Relaxed crystal structures

MgAlSbSe (Pmn21), relaxed in r2SCAN+rVV10:
{"group": "Pmn2_1", "cell": {"a": 4.285, "b": 7.364, "c": 7.044}, "sites": [["Al", "2a", 0, 0.0886, 0], ["Sb", "2a", 0, 0.0821, 0.3757], ["Mg", "2a", 0, 0.4278, 0.5369], ["Se", "2a", 0, 0.4115, 0.9075]]}

NaAl3Sb2Se2 (P-4m2), relaxed in r2SCAN+rVV10:
{"group": "P-4m2", "cell": {"a": 4.198, "c": 12.757}, "sites": [["Na", "1a", 0, 0, 0], ["Se", "2g", 0, 0.5, 0.1495], ["Al", "2f", 0.5, 0.5, 0.2524], ["Sb", "2g", 0, 0.5, 0.6242], ["Al", "1d", 0, 0, 0.5]]}

ZnAlSbTe (Pmc21), relaxed in r2SCAN+rVV10:
{"group": "Pmc2_1", "cell": {"a": 4.329, "b": 8.661, "c": 12.233}, "sites": [["Al", "2a", 0, 0.7536, 0], ["Sb", "2b", 0.5, 0.7468, 0.1242], ["Zn", "2a", 0, 0.2418, 0.9972], ["Te", "2b", 0.5, 0.2538, 0.1246], ["Al", "2b", 0.5, 0.9988, 0.2472], ["Sb", "2a", 0, 0.0008, 0.3716], ["Zn", "2b", 0.5, 0.5052, 0.2503], ["Te", "2a", 0, 0.5003, 0.3773]]}
